Relaxed point defects in Zr6AlGe (Fm-3m)

Each is one defect in a periodic cell, named by the atoms that it adds and removes. Nearby atoms may have rearranged, and its site needn't be the most stable one. Unless it was free, the lattice is the bulk crystal's, which may come from another functional.

One Zr vacancy (Al6Ge6Zr35), relaxed in r2SCAN:
47
Lattice="8.705 -4.3525 4.3525 8.705 4.3525 -4.3525 -4.3525 4.3525 8.705" pbc="T T T"
Zr 6.645 4.395 -2.176
Zr 4.352 2.208 -2.144
Ge 4.305 0.026 0.026
Ge 13.105 0.026 0.026
Zr 6.52 2.171 0.002
Zr 10.891 2.174 0.004
Ge 8.702 4.309 0.043
Al 4.352 4.352 0
Zr 4.352 6.497 2.144
Zr 4.352 -2.161 2.191
Zr 2.062 0.039 2.184
Zr 6.518 0.004 2.174
Zr 10.89 0.002 2.171
Zr 4.309 2.178 2.175
Zr 8.705 2.176 2.176
Zr 13.101 2.175 2.178
Zr 6.52 4.351 2.182
Ge 8.708 0.043 4.309
Zr -2.06 2.176 4.31
Zr 2.062 2.168 4.313
Zr 6.518 2.178 4.349
Ge 4.305 4.326 4.327
Al 4.352 8.659 4.307
Zr 6.643 -2.168 4.392
Zr 10.765 -2.176 4.395
Al 4.352 0 4.352
Zr 10.89 2.182 4.351
Al 0 4.398 4.398
Al 8.705 4.356 4.356
Zr 2.176 6.529 4.352
Zr 6.517 6.534 4.376
Zr 2.186 -0.004 6.531
Zr 6.643 -0.039 6.521
Zr 10.765 -0.043 6.529
Zr 4.352 2.161 6.514
Zr 8.713 2.229 6.534
Zr 2.165 4.329 6.523
Zr -2.176 4.352 6.529
Zr 6.529 4.352 6.529
Zr 10.893 4.376 6.534
Zr 4.345 6.476 6.524
Zr -0.008 2.181 6.582
Ge 4.4 -0.026 8.679
Zr 2.176 2.176 8.705
Zr 6.54 2.171 8.682
Al 4.352 4.349 8.701
Zr 4.36 2.171 10.828

One Al vacancy (Al5Ge6Zr36), relaxed in r2SCAN:
47
Lattice="8.705 -4.3525 4.3525 8.705 4.3525 -4.3525 -4.3525 4.3525 8.705" pbc="T T T"
Zr 4.352 2.176 -2.176
Zr 8.703 2.136 -2.136
Ge 8.703 4.355 -0.057
Ge 4.299 0 0
Al 8.705 0 0
Ge 13.111 0 0
Zr 2.212 2.21 0
Zr 6.528 2.172 0.002
Zr 10.882 2.176 0.002
Al 4.352 4.353 0
Zr 8.707 -2.136 2.136
Zr 4.352 6.494 2.141
Zr 4.352 -2.176 2.176
Zr 2.214 0.002 2.213
Zr 6.528 0.002 2.176
Zr 10.882 0.002 2.172
Zr 15.198 0 2.21
Zr 0 2.211 2.211
Zr 4.354 2.179 2.182
Zr 8.705 2.177 2.177
Zr 13.056 2.182 2.179
Zr 2.176 4.352 2.176
Zr 6.537 4.351 2.177
Al 4.352 -0.003 4.349
Ge 4.35 4.409 4.35
Zr 6.491 -2.139 4.354
Ge 8.707 -0.057 4.355
Zr -2.176 2.176 4.352
Zr 2.184 2.175 4.354
Zr 6.529 2.176 4.352
Zr 10.873 2.177 4.351
Al 0 4.352 4.352
Al 8.705 4.356 4.356
Zr 6.566 6.492 4.351
Zr 2.176 0 6.529
Zr 6.521 0.001 6.528
Zr 0.002 2.17 6.526
Zr 4.352 2.175 6.528
Zr 8.703 2.174 6.523
Zr -2.14 4.352 6.495
Zr 2.176 4.351 6.533
Zr 6.53 4.35 6.529
Zr 10.844 4.351 6.492
Zr 10.845 2.142 8.705
Zr 2.175 2.176 8.703
Zr 6.529 2.181 8.703
Ge 4.355 -0.003 8.762

One Ge vacancy (Al6Ge5Zr36), relaxed in r2SCAN:
47
Lattice="8.705 -4.3525 4.3525 8.705 4.3525 -4.3525 -4.3525 4.3525 8.705" pbc="T T T"
Zr 8.705 2.224 -2.128
Ge 4.352 0.001 0.001
Ge 13.057 0.007 0.007
Zr 6.529 2.176 0
Zr 10.899 2.175 0.008
Ge 8.705 4.352 -0.001
Al 4.352 4.352 0.06
Zr 4.352 2.128 2.128
Zr 6.576 4.353 2.127
Zr 4.36 -2.17 2.191
Zr 8.705 -2.173 2.18
Zr 13.05 -2.162 2.183
Zr 2.176 0 2.176
Zr 6.547 -0.008 2.177
Zr 10.881 0 2.176
Zr 15.216 0.008 2.175
Zr 8.712 2.162 2.17
Zr 13.057 2.173 2.173
Zr 10.881 4.344 2.188
Zr 10.863 -2.175 4.345
Ge 8.705 -0.007 4.346
Zr 10.876 2.182 4.343
Zr 6.529 -2.176 4.352
Al 4.353 0.06 4.352
Zr 2.129 2.127 4.353
Zr 6.582 2.121 4.352
Al 0.06 4.351 4.354
Al 8.645 4.354 4.351
Zr 6.576 6.578 4.352
Al 4.352 8.645 4.353
Zr 8.698 -2.183 6.514
Zr 6.534 -0.01 6.534
Zr 10.828 0 6.473
Zr 0 2.176 6.529
Zr 8.705 2.176 6.529
Zr 13.057 2.237 6.468
Zr 10.876 4.362 6.523
Zr 4.353 2.115 6.59
Zr 2.129 4.352 6.578
Zr 6.582 4.353 6.584
Al 4.353 4.353 8.645
Zr 6.529 -2.164 8.697
Ge 4.352 0 8.705
Zr 2.176 2.164 8.713
Zr 6.534 2.171 8.715
Zr 10.828 2.232 8.705
Zr 6.529 0.008 10.869
